Relaxed structures from a DFT study of interstitial O in amorphous Ga-Zn oxide (Ga:Zn = 1:5)

They can include metastable forms and reference structures, such as a clean host or a free molecule. Learned potentials proposed many of the starting structures, and made any amorphous part.

A periodic cell (Ga12O79Zn60), relaxed in r2SCAN:
151
Lattice="12.4148 0 0 0 12.4148 0 0 0 12.4148" pbc="T T T"
Zn 11.053 8.281 0.219
Ga 0.393 11.419 0.219
Zn 9.081 5.993 0.745
Zn 10.707 1.411 0.918
O 1.643 4.722 0.992
O 9.287 7.894 0.997
O 4.625 5.217 1.243
Zn 5.396 0.261 1.282
O 10.948 5.081 1.302
O 0.152 7.875 1.27
Zn 7.551 9.472 1.261
O 5.991 8.199 1.435
O 3.555 0.677 1.48
O 9.73 12.195 1.553
Zn 6.793 3.307 1.69
O 7.602 5.136 1.685
Zn 0.501 6.12 1.743
O 6.319 11.038 1.855
O 6.807 1.425 1.989
Zn 6.029 6.353 2.048
O 0.615 11.221 2.07
Ga 3.056 4.976 2.178
Zn 0.469 9.299 2.467
Zn 2.719 11.724 2.523
Zn 7.86 12.145 2.525
O 11.38 2.141 2.64
Ga 11.2 4.006 2.828
Zn 5.274 9.689 2.836
Zn 9.364 8.218 2.903
O 2.423 6.506 2.972
Zn 0.226 0.62 3.057
O 8.522 10.104 3.084
O 3.469 10.142 3.24
Zn 10.311 11.065 3.183
O 3.621 3.681 3.381
O 10.966 9.228 3.413
O 0.215 4.883 3.561
Zn 8.252 4.875 3.558
O 1.962 0.655 3.802
O 6.722 3.652 3.821
O 5.275 6.066 3.931
O 8.466 6.802 3.945
Zn 6.655 1.671 4.03
O 9.827 3.879 4.046
O 8.34 0.709 4.246
Zn 10.115 1.551 4.245
Ga 3.103 2.02 4.172
O 0.978 8.662 4.288
O 11.316 12.276 4.312
Zn 0.881 6.654 4.367
Ga 5.1 4.218 4.473
Zn 3.557 6.817 4.522
O 6.156 8.999 4.507
O 4.824 1.583 4.648
Zn 6.678 7.148 4.804
Zn 2.567 9.671 4.827
Zn 7.859 9.907 4.907
Ga 11.694 8.861 5.055
Zn 0.905 4.136 5.231
O 11.52 7.068 5.437
O 2.204 2.808 5.606
Zn 9.538 6.964 5.562
O 2.12 5.803 5.728
Zn 0.143 11.747 5.756
O 3.527 8.229 5.864
Zn 10.376 3.912 5.978
Zn 5.07 9.342 6.078
O 10.058 2.044 6.224
O 8.927 8.694 6.202
Zn 8.422 0.678 6.323
O 4.766 4.244 6.254
O 1.755 10.62 6.345
O 11.506 10.071 6.409
O 7.898 11.126 6.416
Zn 4.987 1.027 6.484
O 4.99 11.291 6.528
O 6.846 6.552 6.635
O 12.141 4.239 6.757
O 9.686 5.507 6.822
Zn 2.954 4.334 6.925
O 6.795 1.486 6.981
O 0.27 0.685 7.079
Zn 1.799 1.782 7.244
Zn 11.81 6.154 7.181
Zn 2.501 7.147 7.177
Zn 9.683 10.34 7.185
Zn 3.174 11.326 7.401
Zn 5.395 5.59 7.516
Zn 0.648 9.524 7.546
O 3.426 0.833 7.619
Ga 11.06 1.253 7.606
Zn 8.07 5.26 7.582
Zn 7.678 8.089 7.589
Ga 6.487 11.109 7.608
O 6.097 9.216 7.817
O 9.799 12.348 7.772
O 0.744 7.593 7.913
O 3.729 6.129 8.269
O 1.966 3.459 8.383
Zn 6.705 2.607 8.506
O 6.758 4.615 8.719
Zn 0.054 3.916 8.803
O 11.431 2.164 9.218
O 11.639 5.735 9.15
O 9.425 9.934 9.161
O 8.297 7.253 9.283
O 3.733 10.85 9.271
O 6.868 11.713 9.281
Zn 8.772 11.883 9.35
Zn 4.979 9.287 9.404
O 0.348 10.096 9.384
Zn 4.068 0.366 9.506
O 5.058 2.093 9.527
Zn 3.319 2.917 9.648
Ga 0.337 7.235 9.8
Zn 9.979 6.41 9.934
O 7.957 2.234 10.077
Zn 3.554 6.58 10.113
Zn 7.161 5.942 10.192
O 1.073 9.044 10.151
Zn 11.029 9.797 10.181
Zn 8.184 9.003 10.309
Zn 9.877 1.822 10.366
O 2.432 1.319 10.519
Zn 0.527 1.662 10.731
O 1.661 6.355 10.725
O 11.137 7.83 10.697
O 3.84 8.386 10.775
O 6.353 9.177 10.8
Zn 2.684 9.955 10.759
O 9.826 12.392 10.852
Zn 6.259 1.663 11.016
O 0.345 3.682 11.027
O 3.459 4.28 11.065
O 5.526 6.212 11.122
Zn 6.495 11.077 11.194
O 8.867 5.413 11.26
Zn 8.211 3.609 11.46
Ga 1.748 4.741 11.58
O 5.357 0.103 11.671
Ga 5.015 4.65 11.967
Zn 5.32 8.041 12.035
O 8.262 10.303 12.04
Zn 3.038 0.486 12.116
O 6.328 3.368 12.137
Zn 11.273 4.056 12.13
O 2.086 11.164 12.056
O 9.891 2.739 12.159
O 11.309 10.319 12.16
O 12.28 0.752 12.329
Ga 9.725 11.351 12.319

A periodic cell (Ga12O79Zn60), relaxed in HSE06:
151
Lattice="12.4148 0 0 0 12.4148 0 0 0 12.4148" pbc="T T T"
Zn 11.073 8.274 0.22
Ga 0.387 11.419 0.222
Zn 9.085 5.984 0.734
Zn 10.701 1.405 0.921
O 1.662 4.722 0.988
O 9.312 7.875 0.992
O 4.635 5.209 1.247
Zn 5.405 0.278 1.294
O 10.961 5.067 1.298
O 0.172 7.869 1.267
Zn 7.53 9.505 1.28
O 5.985 8.213 1.436
O 3.561 0.675 1.48
O 9.727 12.188 1.548
Zn 6.769 3.326 1.694
O 7.605 5.144 1.686
Zn 0.511 6.111 1.741
O 6.32 11.057 1.89
O 6.811 1.446 1.996
Zn 6.031 6.365 2.041
O 0.609 11.218 2.066
Ga 3.065 4.976 2.177
Zn 0.485 9.29 2.464
Zn 2.719 11.741 2.535
Zn 7.866 12.169 2.53
O 11.376 2.143 2.638
Ga 11.204 4.003 2.825
Zn 9.369 8.216 2.888
Zn 5.264 9.705 2.853
O 2.423 6.496 2.972
Zn 0.226 0.622 3.057
O 8.53 10.096 3.086
O 3.458 10.152 3.25
Zn 10.321 11.057 3.17
O 3.634 3.688 3.382
O 10.973 9.224 3.407
O 0.211 4.887 3.557
Zn 8.261 4.878 3.552
O 1.962 0.685 3.787
O 6.717 3.67 3.824
O 5.277 6.083 3.928
O 8.47 6.805 3.949
Zn 6.654 1.693 4.03
O 9.836 3.888 4.041
Ga 3.113 2.029 4.17
O 8.337 0.717 4.251
Zn 10.118 1.541 4.254
O 0.974 8.655 4.289
O 11.318 12.272 4.306
Zn 0.879 6.651 4.375
Ga 5.103 4.245 4.468
Zn 3.553 6.822 4.518
O 6.156 9.004 4.517
O 4.819 1.557 4.636
Zn 6.688 7.155 4.804
Zn 2.556 9.667 4.835
Zn 7.861 9.905 4.909
Ga 11.692 8.857 5.044
Zn 0.906 4.138 5.225
O 11.516 7.074 5.439
O 2.209 2.816 5.597
Zn 9.539 6.963 5.567
O 2.12 5.803 5.725
Zn 0.125 11.746 5.773
O 3.525 8.234 5.862
Zn 10.376 3.912 5.974
Zn 5.078 9.329 6.092
O 10.059 2.045 6.227
O 4.764 4.253 6.241
O 8.921 8.69 6.208
Zn 8.417 0.679 6.328
O 11.5 10.061 6.397
O 1.746 10.618 6.351
O 7.9 11.122 6.421
Zn 4.992 1.006 6.469
O 4.994 11.281 6.54
O 6.834 6.559 6.638
O 12.141 4.239 6.749
O 9.68 5.501 6.821
Zn 2.953 4.327 6.912
O 6.791 1.491 6.976
O 0.261 0.697 7.075
Zn 1.799 1.784 7.23
Zn 11.81 6.148 7.18
Zn 2.506 7.139 7.173
Zn 9.681 10.333 7.188
Zn 3.173 11.324 7.398
Zn 5.392 5.576 7.523
Zn 0.635 9.514 7.537
O 3.42 0.828 7.602
Ga 11.055 1.258 7.609
Zn 8.053 5.267 7.56
Zn 7.675 8.086 7.596
Ga 6.493 11.098 7.609
O 6.098 9.216 7.827
O 9.802 12.35 7.77
O 0.747 7.585 7.91
O 3.735 6.14 8.272
O 1.97 3.456 8.378
Zn 6.703 2.595 8.513
O 6.761 4.612 8.714
Zn 0.053 3.911 8.796
O 11.638 5.732 9.15
O 11.424 2.165 9.216
O 9.424 9.927 9.168
O 8.293 7.255 9.292
O 3.722 10.853 9.274
O 6.875 11.707 9.274
Zn 8.781 11.87 9.344
Zn 4.976 9.309 9.416
O 0.344 10.065 9.381
Zn 4.041 0.376 9.483
O 5.049 2.091 9.522
Zn 3.311 2.92 9.663
Ga 0.338 7.225 9.793
Zn 9.979 6.414 9.937
O 7.954 2.229 10.079
Zn 3.547 6.583 10.116
O 1.065 9.041 10.123
Zn 7.164 5.931 10.19
Zn 11.029 9.788 10.186
Zn 8.174 9.002 10.319
Zn 9.875 1.812 10.372
O 2.442 1.316 10.529
Zn 0.539 1.662 10.747
O 1.655 6.349 10.724
O 11.148 7.824 10.694
O 3.836 8.386 10.777
O 6.345 9.196 10.807
Zn 2.671 9.944 10.757
O 9.81 12.386 10.859
Zn 6.24 1.679 11.016
O 0.359 3.677 11.034
O 3.465 4.292 11.068
O 5.536 6.215 11.131
Zn 6.504 11.095 11.187
O 8.868 5.399 11.252
Zn 8.214 3.595 11.462
Ga 1.754 4.741 11.581
O 5.367 0.112 11.688
Ga 5.017 4.66 11.968
Zn 5.318 8.048 12.031
O 2.072 11.157 12.05
Zn 3.061 0.451 12.115
O 6.326 3.38 12.137
Zn 11.277 4.042 12.127
O 8.259 10.303 12.051
O 9.895 2.733 12.157
O 11.306 10.322 12.161
O 12.272 0.744 12.327
Ga 9.722 11.343 12.319

A periodic cell (Ga12O79Zn60, charge -1, net moment 1 μB), relaxed in r2SCAN:
151
Lattice="12.4148 0 0 0 12.4148 0 0 0 12.4148" pbc="T T T"
Zn 11.049 8.282 0.198
Ga 0.394 11.421 0.239
Zn 9.099 5.982 0.754
Zn 10.684 1.383 0.909
O 1.646 4.734 0.965
O 9.304 7.875 1.036
O 4.628 5.216 1.229
Zn 5.422 0.25 1.26
O 10.966 5.054 1.301
O 0.122 7.875 1.3
Zn 7.558 9.44 1.3
O 3.568 0.601 1.429
O 5.97 8.201 1.429
O 9.739 12.158 1.578
Zn 6.792 3.304 1.683
O 7.604 5.133 1.684
Zn 0.482 6.109 1.717
O 6.335 11.031 1.878
O 6.814 1.424 1.991
Zn 6.03 6.355 2.032
O 0.633 11.214 2.089
Ga 3.055 4.977 2.159
Zn 0.451 9.294 2.502
Zn 2.729 11.717 2.545
Zn 7.873 12.136 2.535
O 11.358 2.106 2.649
Ga 11.206 3.974 2.831
Zn 9.415 8.203 2.934
Zn 5.276 9.707 2.865
O 2.425 6.503 2.955
Zn 0.219 0.597 3.11
O 8.533 10.072 3.103
Zn 10.312 11.043 3.218
O 3.48 10.157 3.309
O 3.644 3.684 3.359
O 0.239 4.834 3.546
O 10.988 9.224 3.486
Zn 8.256 4.873 3.558
O 1.982 0.693 3.762
O 6.724 3.653 3.82
O 5.28 6.078 3.917
Zn 6.663 1.672 4.032
O 9.832 3.883 4.047
O 8.467 6.795 3.953
Ga 3.119 2.039 4.172
O 8.334 0.691 4.257
Zn 10.117 1.519 4.276
Zn 0.877 6.623 4.341
O 1.003 8.634 4.303
O 11.311 12.247 4.35
Ga 5.107 4.238 4.467
Zn 3.552 6.823 4.508
O 6.17 9.008 4.522
O 4.831 1.562 4.638
Zn 6.682 7.154 4.801
Zn 2.551 9.673 4.888
Zn 7.887 9.893 4.932
Ga 11.747 8.823 5.127
Zn 0.906 4.121 5.241
O 11.512 7.016 5.39
O 2.245 2.833 5.606
Zn 9.539 6.954 5.574
O 2.128 5.795 5.703
O 3.549 8.217 5.864
Zn 0.103 11.676 5.851
Zn 10.366 3.903 5.983
Zn 5.076 9.345 6.089
O 10.009 2.046 6.242
O 4.776 4.254 6.246
O 8.93 8.676 6.231
Zn 8.417 0.661 6.35
O 1.736 10.586 6.421
O 7.925 11.107 6.441
Zn 4.996 1.017 6.478
O 11.525 10.015 6.473
O 5.013 11.297 6.545
O 6.841 6.56 6.633
O 12.135 4.218 6.758
O 9.678 5.494 6.83
O 0.241 0.824 6.901
Zn 2.961 4.363 6.936
O 6.793 1.5 6.975
Zn 2.453 7.174 7.148
Zn 1.813 1.793 7.229
Zn 11.816 6.139 7.173
Zn 9.723 10.292 7.25
Zn 3.179 11.326 7.396
Zn 5.381 5.618 7.507
O 3.427 0.835 7.606
Ga 11.059 1.251 7.6
Zn 8.064 5.281 7.608
Zn 7.665 8.09 7.606
Ga 6.51 11.095 7.626
O 0.694 7.568 7.83
O 6.086 9.213 7.831
O 9.814 12.338 7.779
Zn 0.636 9.676 7.878
O 3.699 6.135 8.238
O 1.972 3.457 8.385
Zn 6.694 2.635 8.491
O 6.727 4.64 8.721
Zn 0.059 3.916 8.817
O 12.351 11.163 9.064
O 11.432 2.138 9.223
O 11.637 5.721 9.157
O 9.541 9.899 9.232
O 8.303 7.235 9.272
O 3.704 10.849 9.269
O 6.932 11.688 9.288
Zn 4.967 9.327 9.431
Zn 8.861 11.806 9.376
Zn 4.059 0.353 9.496
O 5.062 2.072 9.521
Zn 3.316 2.89 9.651
Ga 0.343 7.269 9.761
O 0.883 9.115 9.855
O 7.959 2.296 10.048
Zn 9.993 6.412 9.953
Zn 3.544 6.607 10.082
Zn 11.336 9.861 10.126
Zn 7.147 5.966 10.203
Zn 8.255 8.988 10.329
Zn 9.861 1.835 10.358
O 2.436 1.282 10.508
Zn 2.475 9.873 10.619
Zn 0.514 1.572 10.673
O 1.659 6.347 10.688
O 11.14 7.816 10.717
O 3.801 8.41 10.761
O 6.382 9.146 10.78
O 9.644 0.052 10.974
Zn 6.297 1.645 10.987
O 0.364 3.641 11.014
O 3.459 4.249 11.063
O 5.496 6.221 11.111
Zn 6.554 11.05 11.191
O 8.841 5.436 11.27
Zn 8.212 3.627 11.468
Ga 1.748 4.735 11.547
O 5.421 0.083 11.662
Ga 5.011 4.646 11.951
Zn 5.294 8.064 12.021
O 2.047 11.09 12.006
Zn 3.039 0.381 12.074
O 6.325 3.364 12.131
Zn 11.313 4.017 12.135
O 8.277 10.239 12.073
O 9.889 2.751 12.167
O 11.326 10.321 12.168
O 12.267 0.742 12.321
Ga 9.729 11.305 12.338

A periodic cell (Ga12O79Zn60, charge -1, net moment 1 μB), relaxed in HSE06:
151
Lattice="12.4148 0 0 0 12.4148 0 0 0 12.4148" pbc="T T T"
Zn 11.068 8.275 0.201
Ga 0.391 11.418 0.242
Zn 9.1 5.977 0.744
Zn 10.68 1.378 0.913
O 1.662 4.734 0.962
O 9.326 7.86 1.033
O 4.633 5.209 1.233
Zn 5.428 0.258 1.268
O 10.976 5.042 1.297
O 0.14 7.868 1.299
Zn 7.54 9.468 1.312
O 3.573 0.594 1.427
O 5.965 8.212 1.426
O 9.736 12.151 1.571
Zn 6.766 3.319 1.688
O 7.605 5.139 1.685
Zn 0.488 6.099 1.718
O 6.337 11.044 1.905
O 6.816 1.438 1.995
Zn 6.029 6.365 2.027
O 0.63 11.211 2.084
Ga 3.06 4.978 2.159
Zn 0.463 9.285 2.502
Zn 7.878 12.155 2.536
O 11.355 2.111 2.648
Zn 2.729 11.731 2.557
Ga 11.208 3.974 2.829
Zn 9.417 8.203 2.923
Zn 5.267 9.718 2.878
O 2.426 6.496 2.957
Zn 0.219 0.6 3.107
O 8.54 10.066 3.105
Zn 10.321 11.036 3.208
O 3.472 10.167 3.32
O 3.653 3.691 3.359
O 0.234 4.842 3.542
O 10.994 9.22 3.486
Zn 8.262 4.877 3.551
O 1.981 0.722 3.747
O 6.718 3.666 3.818
O 5.283 6.09 3.917
Zn 6.662 1.688 4.029
O 9.839 3.896 4.042
O 8.471 6.798 3.958
Ga 3.128 2.048 4.17
O 8.332 0.697 4.26
Zn 10.121 1.508 4.284
O 0.999 8.632 4.306
O 11.316 12.244 4.343
Zn 0.876 6.624 4.352
Ga 5.108 4.257 4.46
Zn 3.551 6.827 4.505
O 6.171 9.01 4.529
O 4.827 1.545 4.627
Zn 6.69 7.158 4.802
Zn 2.542 9.667 4.895
Zn 7.888 9.891 4.934
Ga 11.745 8.824 5.122
Zn 0.909 4.126 5.235
O 11.51 7.025 5.395
O 2.249 2.841 5.597
Zn 9.542 6.954 5.578
O 2.131 5.794 5.699
O 3.549 8.222 5.863
Zn 0.093 11.68 5.866
Zn 10.367 3.907 5.978
Zn 5.086 9.333 6.099
O 10.011 2.05 6.242
O 4.776 4.259 6.233
O 8.927 8.673 6.234
Zn 8.414 0.664 6.355
O 1.732 10.586 6.428
O 7.928 11.105 6.446
Zn 5 1.001 6.464
O 11.524 10.009 6.469
O 6.832 6.567 6.636
O 5.019 11.288 6.554
O 12.136 4.22 6.748
O 9.674 5.49 6.829
O 0.231 0.835 6.901
Zn 2.963 4.359 6.928
O 6.79 1.502 6.974
Zn 2.461 7.164 7.144
Zn 1.813 1.796 7.215
Zn 11.818 6.136 7.174
Zn 9.722 10.29 7.25
Zn 3.184 11.324 7.393
Zn 5.382 5.601 7.51
O 3.423 0.831 7.589
Ga 11.055 1.261 7.601
Zn 8.052 5.29 7.588
Zn 7.663 8.089 7.61
Ga 6.517 11.085 7.626
O 0.701 7.554 7.828
O 6.088 9.214 7.839
O 9.816 12.347 7.777
Zn 0.632 9.66 7.868
O 3.705 6.136 8.239
O 1.976 3.453 8.381
Zn 6.691 2.622 8.501
O 6.734 4.635 8.715
Zn 0.058 3.913 8.81
O 12.335 11.179 9.064
O 11.423 2.145 9.22
O 11.637 5.718 9.157
O 9.542 9.893 9.233
O 8.299 7.238 9.281
O 3.693 10.849 9.269
O 6.94 11.679 9.281
Zn 4.964 9.344 9.441
Zn 8.87 11.798 9.371
Zn 4.03 0.362 9.476
O 5.051 2.071 9.518
Zn 3.306 2.893 9.668
Ga 0.345 7.263 9.756
O 0.868 9.108 9.833
Zn 9.994 6.415 9.955
O 7.954 2.289 10.055
Zn 3.537 6.602 10.083
Zn 11.335 9.846 10.133
Zn 7.151 5.953 10.198
Zn 8.248 8.989 10.336
Zn 9.857 1.825 10.363
O 2.443 1.279 10.52
Zn 2.459 9.853 10.615
Zn 0.523 1.578 10.691
O 1.654 6.341 10.688
O 11.149 7.803 10.72
O 3.797 8.404 10.755
O 6.374 9.163 10.786
O 9.638 0.043 10.976
Zn 6.274 1.66 10.991
O 0.376 3.639 11.023
O 3.463 4.262 11.066
O 5.505 6.22 11.118
Zn 6.562 11.066 11.183
O 8.842 5.421 11.264
Zn 8.213 3.613 11.472
Ga 1.751 4.737 11.55
O 5.427 0.088 11.675
Ga 5.011 4.655 11.954
Zn 5.292 8.069 12.013
O 2.032 11.079 11.997
Zn 3.055 0.346 12.074
O 6.32 3.374 12.133
Zn 11.313 4.006 12.133
O 8.275 10.24 12.08
O 9.893 2.744 12.166
O 11.323 10.322 12.169
O 12.263 0.734 12.325
Ga 9.728 11.299 12.335

A periodic cell (Ga12O79Zn60, charge -1, net moment 1 μB), relaxed in HSE06:
151
Lattice="12.4148 0 0 0 12.4148 0 0 0 12.4148" pbc="T T T"
Ga 0.255 11.402 0.218
Zn 10.982 8.245 0.309
Zn 9.061 5.955 0.829
O 3.784 0.091 0.934
Zn 10.623 1.405 0.932
O 1.665 4.772 0.99
O 9.304 7.808 1.175
Zn 5.638 0.318 1.271
O 10.928 5.062 1.336
O 4.641 5.2 1.284
O 0.116 7.87 1.326
Zn 7.516 9.526 1.371
O 5.941 8.256 1.477
O 9.68 12.189 1.597
Zn 6.762 3.375 1.72
O 7.565 5.152 1.806
Zn 0.51 6.13 1.818
O 0.65 11.181 2.037
Zn 5.995 6.407 2.088
O 6.348 11.096 2.077
O 6.753 1.564 2.204
Ga 3.059 5.017 2.199
Zn 2.687 11.602 2.317
Zn 0.435 9.276 2.524
O 11.351 2.155 2.638
Zn 7.88 12.197 2.687
O 2.178 0.959 2.943
Ga 11.191 4.009 2.858
Zn 5.269 9.706 2.931
Zn 0.309 0.702 3.017
O 2.398 6.526 2.976
Zn 9.411 8.236 3.024
O 8.566 10.117 3.159
O 3.455 10.163 3.227
Zn 10.355 11.104 3.212
O 3.635 3.757 3.441
O 0.204 4.89 3.571
O 10.991 9.294 3.559
Zn 8.248 4.901 3.679
O 5.241 6.13 3.978
Ga 3.124 2.039 4.06
O 6.715 3.752 4.075
O 9.837 3.879 4.087
O 8.476 6.825 4.057
Zn 6.7 1.802 4.225
O 8.388 0.762 4.33
Zn 10.167 1.58 4.29
O 0.972 8.619 4.322
O 11.442 12.334 4.291
Zn 0.831 6.633 4.435
O 4.779 1.508 4.597
Ga 5.06 4.321 4.582
Zn 3.471 6.773 4.589
O 6.197 9.031 4.564
Zn 6.676 7.17 4.843
Zn 2.539 9.668 4.8
Zn 7.911 9.899 4.972
Zn 1.018 4.081 5.218
Ga 11.753 8.888 5.184
O 1.905 2.427 5.355
O 11.491 7.094 5.478
O 2.087 5.743 5.689
Zn 9.537 6.983 5.69
O 3.562 8.266 5.794
Zn 0.065 11.764 5.856
Zn 10.417 3.915 6.014
Zn 5.103 9.324 6.127
O 1.672 10.688 6.206
O 10.117 2.037 6.275
O 4.589 4.298 6.33
O 8.913 8.707 6.322
Zn 8.445 0.71 6.41
Zn 4.984 0.944 6.403
O 7.945 11.154 6.446
O 11.541 10.046 6.578
O 5.012 11.296 6.554
O 12.196 4.224 6.747
O 6.801 6.599 6.685
O 6.768 1.627 6.841
O 9.64 5.451 6.843
Zn 11.987 6.139 7.143
O 0.287 0.646 7.236
Zn 1.813 1.822 7.208
Zn 2.838 4.748 7.187
Zn 9.705 10.326 7.305
Zn 3.149 11.212 7.333
O 3.393 0.73 7.546
Zn 5.372 5.605 7.548
Zn 2.76 7.728 7.487
Zn 8.026 5.288 7.596
Ga 6.526 11.07 7.601
Ga 11.079 1.264 7.685
Zn 7.623 8.115 7.682
Zn 0.79 9.561 7.72
O 0.836 7.5 7.866
O 6.058 9.256 7.886
O 9.797 12.38 7.852
O 3.723 6.242 8.314
Zn 6.705 2.69 8.423
O 1.973 3.477 8.37
O 2.966 9.556 8.423
Zn 0.017 3.933 8.816
O 6.708 4.692 8.752
O 11.583 5.762 9.109
O 6.883 11.87 9.17
Zn 4.204 0.538 9.27
O 11.422 2.202 9.275
O 9.457 9.956 9.279
O 8.273 7.311 9.356
Zn 4.707 9.402 9.445
Zn 8.777 11.87 9.432
O 5.081 2.232 9.541
O 0.431 9.305 9.644
Ga 0.242 7.29 9.721
Zn 3.259 2.958 9.75
O 8.026 2.415 9.937
Zn 9.942 6.403 9.973
Zn 7.123 6.017 10.239
Zn 3.536 6.612 10.196
Zn 11.074 9.681 10.27
O 4.237 11.352 10.262
Zn 9.855 1.838 10.389
Zn 8.128 9.04 10.431
O 2.384 1.364 10.499
Zn 2.212 9.617 10.465
O 1.575 6.452 10.698
O 6.235 9.25 10.741
Zn 0.532 1.713 10.835
O 11.106 7.715 10.836
Zn 6.375 1.786 10.939
O 3.666 8.403 10.917
Zn 6.157 11.172 10.932
O 9.7 0.032 10.982
O 0.342 3.745 11.053
O 3.434 4.426 11.056
O 5.5 6.302 11.182
O 8.809 5.471 11.321
Zn 8.219 3.661 11.44
Ga 1.702 4.863 11.587
Zn 3.048 12.302 11.556
O 1.747 10.918 11.777
O 6.434 0.268 11.976
Ga 5.009 4.722 11.981
O 6.335 3.462 12.141
Zn 5.245 8.186 12.062
O 8.34 10.05 12.141
O 9.864 2.773 12.175
Zn 11.266 4.062 12.167
O 11.199 10.31 12.217
O 12.226 0.758 12.374
Ga 9.59 11.312 12.369

A periodic cell (Ga12O79Zn60, charge -1, net moment 1 μB), relaxed in r2SCAN:
151
Lattice="12.4148 0 0 0 12.4148 0 0 0 12.4148" pbc="T T T"
Ga 0.245 11.423 0.231
Zn 10.976 8.28 0.312
Zn 9.068 6.01 0.815
Zn 10.614 1.408 0.929
O 1.631 4.771 0.986
O 3.635 0.325 1.071
O 9.251 7.891 1.14
Zn 5.49 0.302 1.244
O 10.943 5.095 1.345
O 4.635 5.2 1.277
Zn 7.526 9.492 1.34
O 0.089 7.912 1.359
O 5.934 8.247 1.444
O 9.659 12.19 1.58
Zn 6.766 3.361 1.705
O 7.577 5.166 1.75
Zn 0.506 6.162 1.774
Zn 6.012 6.407 2.044
O 6.34 11.069 1.982
O 6.747 1.522 2.128
O 0.611 11.233 2.059
Ga 3.046 4.985 2.181
Zn 2.741 11.747 2.411
Zn 0.431 9.335 2.548
Zn 7.832 12.198 2.601
O 11.329 2.139 2.653
Ga 11.195 4.006 2.86
O 2.394 6.517 2.948
Zn 5.259 9.742 2.901
Zn 9.416 8.251 3.02
Zn 0.224 0.632 3.058
O 8.537 10.1 3.143
O 3.439 10.174 3.211
Zn 10.284 11.095 3.238
O 3.631 3.733 3.425
O 2.038 0.824 3.5
O 0.235 4.844 3.587
Zn 8.248 4.913 3.621
O 10.986 9.294 3.579
O 6.724 3.719 3.929
O 5.265 6.133 3.934
O 8.465 6.83 4.014
Zn 6.678 1.759 4.15
O 9.824 3.901 4.08
Ga 3.123 2.074 4.209
O 8.348 0.74 4.295
Zn 10.12 1.573 4.277
O 0.99 8.614 4.324
O 11.335 12.3 4.344
Zn 0.857 6.624 4.396
Ga 5.098 4.315 4.513
Zn 3.522 6.855 4.48
O 4.811 1.532 4.645
O 6.154 9.048 4.561
Zn 6.673 7.196 4.822
Zn 2.553 9.697 4.793
Zn 7.874 9.924 4.957
Ga 11.767 8.865 5.2
Zn 0.931 4.115 5.262
O 11.5 7.054 5.44
Zn 9.532 6.997 5.635
O 2.205 2.766 5.657
O 2.151 5.786 5.71
O 3.532 8.248 5.81
Zn 0.059 11.708 5.838
Zn 10.364 3.919 6.011
Zn 5.056 9.332 6.145
O 1.699 10.688 6.215
O 10.069 2.047 6.259
O 4.753 4.266 6.287
O 8.916 8.715 6.286
Zn 8.443 0.692 6.388
O 7.943 11.149 6.448
Zn 5.033 0.988 6.462
O 11.587 10.007 6.612
O 5.029 11.323 6.556
O 6.823 6.597 6.654
O 12.145 4.212 6.773
O 9.666 5.501 6.844
O 6.81 1.618 6.9
Zn 2.947 4.385 6.989
O 0.281 0.686 7.125
Zn 11.844 6.132 7.168
Zn 2.562 7.201 7.161
Zn 1.8 1.789 7.324
Zn 9.737 10.313 7.277
Zn 3.163 11.294 7.312
Zn 5.382 5.635 7.534
O 3.443 0.78 7.612
Ga 11.077 1.278 7.648
Zn 8.061 5.33 7.637
Zn 7.62 8.128 7.64
Ga 6.529 11.073 7.624
Zn 0.956 9.517 7.74
O 0.786 7.474 7.845
O 9.839 12.35 7.811
O 6.043 9.247 7.878
O 3.709 6.12 8.287
Zn 6.731 2.725 8.435
O 1.971 3.466 8.422
O 2.959 9.824 8.563
Zn 0.039 3.931 8.837
O 6.721 4.711 8.754
O 11.571 5.744 9.137
O 11.439 2.191 9.248
O 6.931 11.806 9.223
O 8.278 7.291 9.308
O 9.479 9.946 9.26
Zn 4.157 0.506 9.374
Zn 4.689 9.406 9.429
Zn 8.827 11.883 9.399
O 5.102 2.208 9.547
Ga 0.237 7.281 9.733
O 0.441 9.255 9.653
Zn 3.283 2.946 9.763
O 8.045 2.436 9.952
Zn 9.937 6.392 9.987
Zn 3.518 6.638 10.11
Zn 7.108 6.036 10.24
Zn 11.091 9.673 10.248
Zn 9.882 1.871 10.379
Zn 8.132 9.025 10.354
O 2.421 1.303 10.476
Zn 2.204 9.652 10.484
O 4.39 11.397 10.465
O 1.581 6.442 10.692
O 6.23 9.205 10.694
Zn 0.582 1.685 10.842
Zn 6.391 1.793 10.937
O 11.09 7.707 10.858
O 3.655 8.399 10.895
O 9.728 0.057 10.956
Zn 6.318 11.098 11.044
O 0.345 3.718 11.052
O 3.432 4.386 11.073
O 5.479 6.305 11.161
O 8.79 5.505 11.327
Zn 8.225 3.687 11.457
Ga 1.708 4.848 11.573
Zn 3.083 12.326 11.745
O 1.723 10.958 11.754
O 6.432 0.273 11.97
Ga 5.005 4.72 11.971
Zn 5.218 8.166 12.049
O 6.338 3.459 12.129
O 8.22 10.156 12.051
O 9.87 2.795 12.183
Zn 11.292 4.065 12.186
O 11.174 10.317 12.208
Ga 9.572 11.331 12.34
O 12.219 0.783 12.376
